Relaxed structures from a DFT study of a Si dangling bond (backed by two Si and one O) near the interface of Al2O3 on Si(001)

They can include metastable forms and reference structures, such as a clean host or a free molecule. Learned potentials proposed many of the starting structures, and made any amorphous part.

A reaction's end (Al54FH5O93Si104), relaxed in HSE06:
257
Lattice="10.8885 0 0 0 10.8885 0 0.0498 0.3116 31.9149" pbc="T T T"
O 1.439 4.236 0.079
O 4.03 7.093 0.129
Si 0.23 5.291 0.543
Si 5.105 5.925 0.538
Si 6.008 10.424 0.509
Si 8.374 2.581 0.558
Si 10.699 0.455 0.686
Si 2.555 3.186 0.716
Si 3.034 8.249 0.728
Si 7.74 8.767 0.663
Si 6.874 1.334 1.847
Si 1.382 6.956 1.821
Si 6.804 6.976 1.85
Si 9.563 4.165 1.89
Si 9.501 9.705 1.893
Si 1.43 1.553 1.98
Si 4.112 4.339 1.986
Si 4.311 9.676 2.005
Si 2.85 0.158 3.24
Si 5.526 2.839 3.153
Si 8.208 5.595 3.168
Si 0.042 8.319 3.178
Si 0.01 2.862 3.335
Si 2.717 5.659 3.316
Si 8.216 0.141 3.355
Si 5.547 8.272 3.379
Si 6.868 4.216 4.543
Si 4.168 1.54 4.599
Si 1.394 4.25 4.649
Si 9.567 6.961 4.563
Si 1.43 9.675 4.552
Si 9.575 1.503 4.691
Si 4.116 6.959 4.677
Si 6.891 9.644 4.708
Si 5.51 5.56 5.942
Si 0.089 0.128 5.961
Si 5.504 0.163 5.988
Si 2.787 2.878 5.965
Si 8.206 2.896 5.981
Si 0.035 5.62 5.971
Si 2.762 8.342 5.98
Si 8.26 8.286 6.012
Si 1.433 1.499 7.327
Si 6.867 1.522 7.35
Si 4.159 4.226 7.316
Si 9.578 4.248 7.336
Si 6.864 6.918 7.33
Si 1.416 6.971 7.336
Si 4.13 9.688 7.34
Si 9.629 9.669 7.333
Si 2.776 0.145 8.707
Si 8.262 0.149 8.674
Si 0.058 2.865 8.673
Si 5.499 2.883 8.695
Si 2.811 5.6 8.659
Si 8.229 5.59 8.709
Si 0.078 8.331 8.706
Si 5.504 8.305 8.671
Si 4.147 1.508 10.035
Si 1.449 4.232 9.995
Si 9.593 6.982 10.04
Si 6.897 9.662 10.01
Si 9.599 1.505 10.072
Si 6.872 4.225 10.062
Si 4.158 6.946 10.057
Si 1.418 9.68 10.091
Si 5.557 0.158 11.341
Si 0.105 5.617 11.324
Si 8.206 2.849 11.425
Si 2.773 2.859 11.373
Si 5.558 5.615 11.426
Si 2.786 8.298 11.416
Si 8.237 8.327 11.419
Si 0.055 0.148 11.469
Si 9.618 4.282 12.641
Si 4.186 4.188 12.684
Si 4.22 9.681 12.665
Si 1.433 1.534 12.797
Si 6.86 1.456 12.812
Si 1.405 6.933 12.772
Si 6.931 6.969 12.829
Si 9.542 9.685 12.839
Si 2.844 5.528 14.008
Si 2.906 11.022 14.032
Si 5.488 2.848 14.119
Si 10.868 2.946 14.052
Si 8.378 5.587 14.123
Si 5.546 8.401 14.106
Si 10.896 8.28 14.152
Si 8.17 11.019 14.278
Si 4.17 6.956 15.295
Si 1.484 9.691 15.304
Si 7.006 4.142 15.361
Si 1.453 4.212 15.361
Si 9.532 1.642 15.516
Si 4.129 1.503 15.55
Si 9.601 6.944 15.668
Si 6.771 9.665 15.723
Si 0.517 0.61 16.373
Si 5.818 5.769 16.453
Si 2.179 2.311 16.563
Si 2.681 8.186 16.61
Si 0.529 5.841 16.75
Si 7.986 2.718 17.029
Si 7.937 8.045 17.032
Si 5.607 0.443 17.082
O 1.521 7.109 17.094
O 6.825 6.807 17.254
F 5.065 4.745 17.433
O 6.976 1.392 17.486
H 0.202 0.301 17.797
O 3.543 8.81 17.813
H 3.848 6.508 18.06
O 2.162 2.382 18.225
O 0.488 5.092 18.209
O 8.464 8.695 18.408
O 8.263 3.363 18.458
H 3.494 6.015 18.489
O 5.209 0.39 18.72
Al 1.592 0.869 19.281
Al 1.04 3.639 19.257
O 1.433 10.056 19.304
Al 7.014 0.892 19.406
Al 3.718 8.246 19.444
O 8.77 0.598 19.588
O 5.438 7.622 19.622
O 0.321 2.062 19.678
O 2.466 4.657 19.692
Al 1.124 6.056 19.798
O 5.4 4.714 19.919
O 7.902 5.609 19.879
Al 8.619 9.615 19.932
O 2.211 7.493 20.014
Al 7.612 3.776 20.147
Al 6.248 6.161 20.089
O 10.664 7.213 20.125
O 6.567 2.297 20.316
O 6.897 10.168 20.32
Al 4.432 0.213 20.403
Al 0.83 8.794 20.37
O 2.889 1.064 20.491
Al 9.813 1.591 20.624
Al 3.893 4.42 20.642
O 0.208 4.679 20.561
Al 9.102 6.622 20.726
O 4.267 9.406 20.677
O 10.132 9.621 20.822
Al 6.004 8.73 20.976
O 8.057 8.099 21.098
O 9.044 3.116 21.162
O 4.118 3.019 21.673
O 6.103 6.617 21.828
O 5.222 0.724 21.916
O 10.6 0.924 22.038
Al 2.785 1.897 22.057
Al 5.843 2.491 22.075
O 6.92 4.046 22.078
O 3.4 5.495 22.057
O 1.35 9.21 22.128
Al 10.421 4.423 22.151
O 9.07 5.681 22.253
O 1.509 3.118 22.38
Al 10.614 10.032 22.526
O 6.198 9.138 22.743
Al 4.651 6.467 22.788
O 7.352 1.661 22.915
Al 8.189 8.436 22.898
Al 6.652 10.926 22.912
Al 8.31 3.113 22.974
Al 2.159 4.634 23.003
O 0.706 5.597 23.053
Al 7.215 5.567 23.12
O 9.978 8.298 23.196
O 2.151 0.884 23.33
O 3.97 7.968 23.27
O 8.332 10.208 23.261
O 10.056 3.155 23.442
Al 2.41 8.764 23.415
Al 0.407 1.79 23.515
O 5.292 2.727 23.989
O 5.48 5.565 24.018
Al 10.891 6.983 23.95
O 7.644 7.146 23.975
O 10.722 10.829 24.246
O 7.953 4.342 24.323
Al 4.966 9.177 24.285
O 2.977 4.129 24.459
O 5.716 10.824 24.501
O 1.456 7.829 24.578
Al 4.744 4.195 24.723
O 3.183 9.752 24.727
Al 9.114 10.477 24.845
Al 2.135 0.437 25.087
Al 5.073 1.418 25.102
O 1.037 2.047 25.299
O 10.262 6.14 25.364
Al 8.87 5.061 25.602
O 3.439 1.559 25.689
Al 7.389 7.68 25.66
O 5.699 8.293 25.655
O 8.546 9.041 25.709
Al 2.323 3.131 25.862
O 8.533 0.593 26.2
Al 1.993 8.434 26.199
O 1.428 10.217 26.442
O 4.5 4.338 26.499
O 7.727 6.101 26.454
O 5.865 2 26.584
O 1.85 4.881 26.617
O 9.866 4.222 26.823
O 3.463 7.432 26.764
Al 0.275 5.742 26.928
Al 3.407 5.699 27.074
Al 7.347 1.363 27.2
O 0.793 7.517 27.185
Al 5.185 8.112 27.428
Al 8.223 9.755 27.366
O 2.76 2.87 27.727
Al 4.734 2.863 27.7
O 7.244 8.287 27.679
Al 0.409 10.86 27.755
Al 9.668 2.98 28.007
O 9.933 9.726 27.956
O 7.959 2.645 28.188
Al 7.617 6.59 28.177
O 7.052 10.882 28.237
O 10.615 1.522 28.34
O 5.653 6.541 28.266
O 4.689 9.422 28.396
Al 10.638 8.137 28.483
O 9.431 6.897 28.55
O 0.504 5.236 28.692
O 4.436 1.353 28.805
Al 1.904 4.2 28.805
O 3.326 5.27 28.847
O 1.8 10.95 28.941
Al 2.708 1.547 28.96
O 5.611 3.777 28.972
Al 5.456 10.747 29.141
O 7.964 5.226 29.298
Al 5.006 5.399 29.424
Al 7.294 3.64 29.545
Al 9.814 5.415 29.631
O 9.9 3.514 29.69
O 1.647 2.717 29.868
O 0.56 8.608 29.876
Al 10.864 2.087 30.177
Al 1.405 9.952 30.384
O 5.713 10.905 30.858
O 0.411 0.451 31.042
O 5.524 5.57 31.039
O 7.542 3.172 31.17
O 10.295 6.008 31.183
H 8.214 8.701 31.198
H 3.397 2.863 31.544
O 2.607 9.607 31.519
O 9.793 1.996 31.893

A reaction's end (Al54FH3O93Si104), relaxed in HSE06:
255
Lattice="10.8885 0 0 0 10.8885 0 0.0498 0.3116 31.9149" pbc="T T T"
O 1.422 4.233 0.089
O 4.014 7.096 0.133
Si 0.217 5.294 0.546
Si 5.092 5.929 0.539
Si 5.995 10.429 0.509
Si 8.366 2.584 0.555
Si 10.689 0.46 0.686
Si 2.541 3.187 0.727
Si 3.022 8.253 0.735
Si 7.725 8.771 0.67
Si 6.858 1.343 1.846
Si 1.365 6.962 1.825
Si 9.544 4.173 1.892
Si 6.785 6.982 1.857
Si 9.487 9.713 1.896
Si 1.413 1.556 1.989
Si 4.097 4.346 1.99
Si 4.296 9.684 2.008
Si 2.832 0.162 3.248
Si 5.508 2.846 3.158
Si 8.187 5.601 3.176
Si 0.023 8.325 3.183
Si 10.878 2.869 3.339
Si 2.699 5.666 3.32
Si 8.197 0.15 3.356
Si 5.528 8.281 3.384
Si 4.147 1.55 4.605
Si 6.843 4.226 4.553
Si 9.545 6.97 4.569
Si 1.407 9.682 4.561
Si 9.55 1.514 4.695
Si 1.372 4.259 4.652
Si 4.092 6.971 4.68
Si 6.871 9.656 4.712
Si 0.062 0.139 5.967
Si 5.481 0.173 5.993
Si 2.761 2.888 5.971
Si 8.181 2.905 5.988
Si 0.011 5.628 5.977
Si 5.48 5.575 5.951
Si 2.738 8.349 5.988
Si 8.235 8.298 6.018
Si 1.404 1.513 7.333
Si 4.122 4.244 7.325
Si 9.55 4.26 7.343
Si 6.836 6.935 7.336
Si 1.388 6.98 7.344
Si 4.104 9.699 7.345
Si 9.599 9.682 7.342
Si 6.84 1.534 7.358
Si 2.748 0.157 8.708
Si 8.231 0.161 8.688
Si 0.026 2.876 8.685
Si 5.47 2.904 8.694
Si 2.769 5.607 8.681
Si 8.199 5.605 8.711
Si 0.049 8.342 8.711
Si 5.476 8.32 8.684
Si 4.112 1.534 10.027
Si 1.395 4.246 10.027
Si 9.559 6.998 10.043
Si 6.862 9.682 10.032
Si 9.567 1.52 10.087
Si 6.842 4.243 10.065
Si 4.128 6.956 10.065
Si 1.389 9.692 10.092
Si 5.52 0.204 11.343
Si 2.736 2.864 11.381
Si 8.171 2.871 11.436
Si 0.032 5.629 11.359
Si 5.53 5.627 11.436
Si 2.754 8.309 11.416
Si 8.211 8.338 11.431
Si 0.026 0.155 11.475
Si 4.176 9.723 12.644
Si 4.155 4.192 12.684
Si 9.533 4.307 12.703
Si 1.396 1.538 12.809
Si 6.824 1.497 12.829
Si 1.364 6.948 12.771
Si 6.903 6.983 12.841
Si 9.518 9.696 12.851
Si 2.806 5.536 13.985
Si 10.836 2.962 14.057
Si 5.537 8.47 14.056
Si 2.854 11.011 14.051
Si 5.441 2.873 14.156
Si 8.268 5.586 14.225
Si 10.869 8.285 14.169
Si 8.149 0.165 14.269
Si 4.134 7.033 15.179
Si 1.443 4.204 15.359
Si 1.439 9.689 15.355
Si 9.493 1.676 15.519
Si 6.827 4.193 15.529
Si 4.1 1.482 15.554
Si 9.595 6.942 15.693
Si 6.767 9.695 15.702
Si 0.464 0.622 16.394
Si 5.67 5.953 16.53
Si 2.159 2.295 16.562
Si 2.68 8.155 16.602
Si 0.533 5.813 16.763
Si 7.955 8.1 17.017
Si 5.596 0.435 17.086
Si 7.942 2.731 17.051
O 1.576 7.038 17.117
O 6.802 6.912 17.24
O 6.969 1.378 17.5
F 4.665 5.431 17.662
H 0.157 0.322 17.821
O 3.607 8.704 17.789
O 2.186 2.353 18.224
O 0.487 5.051 18.213
O 8.488 8.739 18.393
O 8.245 3.35 18.483
O 5.204 0.368 18.72
Al 1.616 0.845 19.286
Al 1.089 3.616 19.26
O 1.488 10.025 19.279
Al 7.033 0.875 19.406
Al 3.744 8.248 19.446
O 8.789 0.594 19.597
O 2.526 4.643 19.643
O 5.437 7.588 19.627
O 0.35 2.045 19.684
Al 1.181 6.03 19.772
O 5.51 4.64 19.904
O 7.937 5.615 19.867
Al 8.646 9.62 19.933
O 2.257 7.465 19.992
Al 6.28 6.145 20.07
O 10.707 7.189 20.107
Al 7.575 3.777 20.159
O 6.579 2.257 20.338
O 6.91 10.155 20.314
Al 4.459 0.203 20.412
Al 0.864 8.77 20.352
O 2.911 1.043 20.495
Al 9.829 1.6 20.623
Al 3.952 4.399 20.59
O 0.285 4.658 20.575
Al 9.135 6.623 20.712
O 4.295 9.395 20.679
O 10.171 9.607 20.804
Al 6.028 8.71 20.974
O 8.084 8.098 21.088
O 9.055 3.122 21.155
O 4.15 3.007 21.648
O 6.132 6.597 21.813
O 5.228 0.707 21.938
O 10.614 0.914 22.033
O 3.443 5.473 22.018
Al 2.829 1.877 22.059
Al 5.862 2.473 22.087
O 6.94 4.032 22.081
Al 10.441 4.425 22.142
O 1.382 9.19 22.11
O 9.099 5.683 22.24
O 1.55 3.088 22.386
Al 10.648 10.02 22.512
O 6.221 9.123 22.74
Al 4.675 6.452 22.771
O 7.373 1.649 22.926
Al 8.217 8.426 22.892
Al 6.673 10.912 22.919
Al 8.337 3.101 22.967
Al 2.193 4.621 22.972
O 0.739 5.585 23.047
Al 7.239 5.557 23.113
O 10.006 8.286 23.18
O 2.179 0.856 23.321
O 3.991 7.951 23.261
O 8.355 10.196 23.256
O 10.084 3.151 23.427
Al 2.433 8.751 23.407
Al 0.442 1.791 23.494
Al 10.917 6.971 23.939
O 5.302 2.715 23.983
O 5.504 5.555 24.007
O 7.669 7.135 23.967
O 10.754 10.807 24.238
O 7.981 4.334 24.314
Al 4.986 9.161 24.281
O 2.999 4.133 24.446
O 5.735 10.808 24.505
O 1.476 7.821 24.571
Al 4.764 4.189 24.715
O 3.202 9.731 24.729
Al 9.143 10.465 24.837
Al 2.148 0.426 25.079
Al 5.088 1.404 25.098
O 1.058 2.041 25.28
O 10.283 6.135 25.356
Al 8.891 5.056 25.595
O 5.72 8.277 25.648
O 3.454 1.55 25.68
Al 7.411 7.671 25.652
O 8.569 9.031 25.701
Al 2.342 3.127 25.846
O 8.551 0.581 26.191
Al 2.016 8.432 26.189
O 7.745 6.093 26.446
O 1.448 10.214 26.441
O 4.518 4.331 26.49
O 5.881 1.993 26.577
O 1.867 4.873 26.613
O 9.886 4.217 26.816
O 3.483 7.425 26.757
Al 0.293 5.741 26.922
Al 3.426 5.693 27.065
Al 7.365 1.356 27.19
O 0.814 7.514 27.179
Al 5.204 8.105 27.421
Al 8.24 9.75 27.356
O 2.776 2.862 27.716
Al 4.75 2.858 27.693
O 7.262 8.282 27.671
Al 0.425 10.856 27.75
O 9.95 9.722 27.947
Al 9.683 2.977 27.999
O 7.974 2.641 28.176
Al 7.633 6.585 28.169
O 7.069 10.877 28.232
O 10.63 1.52 28.332
O 5.672 6.535 28.262
O 4.707 9.417 28.386
O 9.448 6.891 28.538
Al 10.655 8.133 28.475
O 0.519 5.233 28.686
O 4.45 1.348 28.798
Al 1.919 4.197 28.787
O 3.342 5.265 28.837
O 1.809 10.949 28.943
Al 2.722 1.544 28.954
O 5.625 3.774 28.966
Al 5.47 10.743 29.134
O 7.978 5.223 29.291
Al 5.019 5.396 29.42
Al 7.31 3.635 29.534
Al 9.827 5.412 29.623
O 9.91 3.511 29.683
O 1.66 2.717 29.858
O 0.566 8.608 29.873
Al 10.877 2.088 30.171
Al 1.403 9.956 30.385
O 5.712 10.902 30.854
O 0.408 0.456 31.043
O 5.517 5.575 31.041
O 7.543 3.171 31.162
O 10.293 6.009 31.178
H 8.198 8.703 31.205
O 2.599 9.614 31.527
H 3.382 2.86 31.557
O 9.788 2.001 31.896
